Relaxed structures: Bi(0001) on Al-ended Ti2AlN(0001) (211 MAX structure)

The metal film is strained to fit the substrate, and the learned potential PET-MAD placed it. DFT then relaxed the substrate's upper half and the film's two nearest planes, with the rest of the film rigid.

The substrate's slab alone (32 Al, 32 N and 64 Ti atoms), relaxed in r2SCAN+rVV10:
128
Lattice="11.8837 0 0 5.9419 10.2916 0 0 0 34.6568" pbc="T T F"
Ti 2.969 1.717 5.5
Ti 5.94 1.717 5.5
Ti 8.911 1.717 5.5
Ti 11.882 1.717 5.5
Ti 4.455 4.29 5.5
Ti 7.426 4.29 5.5
Ti 10.396 4.29 5.5
Ti 13.367 4.29 5.5
Ti 5.94 6.863 5.5
Ti 8.911 6.863 5.5
Ti 11.882 6.863 5.5
Ti 14.853 6.863 5.5
Ti 7.426 9.436 5.5
Ti 10.396 9.436 5.5
Ti 13.367 9.436 5.5
Ti 16.338 9.436 5.5
N 2.969 0.002 6.629
N 5.94 0.002 6.629
N 8.911 0.002 6.629
N 11.881 0.002 6.629
N 4.454 2.575 6.629
N 7.425 2.575 6.629
N 10.396 2.575 6.629
N 13.367 2.575 6.629
N 5.94 5.148 6.629
N 8.911 5.148 6.629
N 11.882 5.148 6.629
N 14.852 5.148 6.629
N 7.425 7.721 6.629
N 10.396 7.721 6.629
N 13.367 7.721 6.629
N 16.338 7.721 6.629
Ti 1.484 0.859 7.791
Ti 4.455 0.859 7.791
Ti 7.425 0.859 7.791
Ti 10.396 0.859 7.791
Ti 2.969 3.432 7.791
Ti 5.94 3.432 7.791
Ti 8.911 3.432 7.791
Ti 11.882 3.432 7.791
Ti 4.455 6.005 7.791
Ti 7.425 6.005 7.791
Ti 10.396 6.005 7.791
Ti 13.367 6.005 7.791
Ti 5.94 8.578 7.791
Ti 8.911 8.578 7.791
Ti 11.882 8.578 7.791
Ti 14.853 8.578 7.791
Al 2.971 1.715 10.035
Al 5.942 1.715 10.035
Al 8.913 1.715 10.035
Al 11.884 1.715 10.035
Al 4.456 4.288 10.035
Al 7.427 4.288 10.035
Al 10.398 4.288 10.035
Al 13.369 4.288 10.035
Al 5.942 6.861 10.035
Al 8.913 6.861 10.035
Al 11.884 6.861 10.035
Al 14.855 6.861 10.035
Al 7.427 9.434 10.035
Al 10.398 9.434 10.035
Al 13.369 9.434 10.035
Al 16.34 9.434 10.035
Ti 1.486 0.858 12.27
Ti 4.456 0.858 12.27
Ti 7.427 0.858 12.27
Ti 10.398 0.858 12.27
Ti 2.971 3.43 12.27
Ti 5.942 3.43 12.27
Ti 8.913 3.43 12.27
Ti 11.884 3.43 12.27
Ti 4.456 6.003 12.27
Ti 7.427 6.003 12.27
Ti 10.398 6.003 12.27
Ti 13.369 6.003 12.27
Ti 5.942 8.576 12.27
Ti 8.913 8.576 12.27
Ti 11.884 8.576 12.27
Ti 14.855 8.576 12.27
N 0 0 13.432
N 2.971 0 13.432
N 5.942 0 13.432
N 8.913 0 13.432
N 1.486 2.573 13.432
N 4.457 2.573 13.432
N 7.427 2.573 13.432
N 10.398 2.573 13.432
N 2.971 5.146 13.432
N 5.942 5.146 13.432
N 8.913 5.146 13.432
N 11.884 5.146 13.432
N 4.457 7.719 13.432
N 7.427 7.719 13.432
N 10.398 7.719 13.432
N 13.369 7.719 13.432
Ti 2.971 1.715 14.613
Ti 5.942 1.715 14.613
Ti 8.913 1.715 14.613
Ti 11.884 1.715 14.613
Ti 4.456 4.288 14.613
Ti 7.427 4.288 14.613
Ti 10.398 4.288 14.613
Ti 13.369 4.288 14.613
Ti 5.942 6.861 14.613
Ti 8.913 6.861 14.613
Ti 11.884 6.861 14.613
Ti 14.855 6.861 14.613
Ti 7.427 9.434 14.613
Ti 10.398 9.434 14.613
Ti 13.369 9.434 14.613
Ti 16.34 9.434 14.613
Al 1.486 0.858 16.838
Al 4.457 0.858 16.838
Al 7.427 0.858 16.838
Al 10.398 0.858 16.838
Al 2.971 3.431 16.838
Al 5.942 3.431 16.838
Al 8.913 3.431 16.838
Al 11.884 3.431 16.838
Al 4.457 6.003 16.838
Al 7.427 6.003 16.838
Al 10.398 6.003 16.838
Al 13.369 6.003 16.838
Al 5.942 8.576 16.838
Al 8.913 8.576 16.838
Al 11.884 8.576 16.838
Al 14.855 8.576 16.838

The strained film alone (42 Bi atoms), relaxed in r2SCAN+rVV10:
42
Lattice="11.8837 0 0 5.9419 10.2916 0 0 0 34.6568" pbc="T T F"
Bi 10.021 0.327 18.948
Bi 2.381 1.797 18.948
Bi 6.626 3.267 18.948
Bi 10.87 4.737 18.948
Bi 15.114 6.207 18.948
Bi 7.474 7.678 18.948
Bi 11.718 9.148 18.948
Bi 7.474 0.817 20.573
Bi 11.718 2.287 20.573
Bi 4.078 3.758 20.573
Bi 8.323 5.228 20.573
Bi 12.567 6.698 20.573
Bi 4.927 8.168 20.573
Bi 9.171 9.638 20.573
Bi 4.928 1.306 23.071
Bi 9.172 2.776 23.071
Bi 13.417 4.247 23.071
Bi 5.777 5.717 23.071
Bi 10.021 7.187 23.071
Bi 14.265 8.658 23.071
Bi 6.626 10.128 23.071
Bi 10.021 0.326 24.684
Bi 2.382 1.796 24.684
Bi 6.626 3.267 24.684
Bi 10.87 4.737 24.684
Bi 15.114 6.207 24.684
Bi 7.475 7.677 24.684
Bi 11.719 9.148 24.684
Bi 7.475 0.816 27.082
Bi 11.719 2.286 27.082
Bi 4.079 3.757 27.082
Bi 8.324 5.227 27.082
Bi 12.568 6.697 27.082
Bi 4.928 8.167 27.082
Bi 9.173 9.638 27.082
Bi 4.928 1.306 28.695
Bi 9.172 2.776 28.695
Bi 13.417 4.247 28.695
Bi 5.777 5.717 28.695
Bi 10.021 7.187 28.695
Bi 14.265 8.658 28.695
Bi 6.626 10.128 28.695
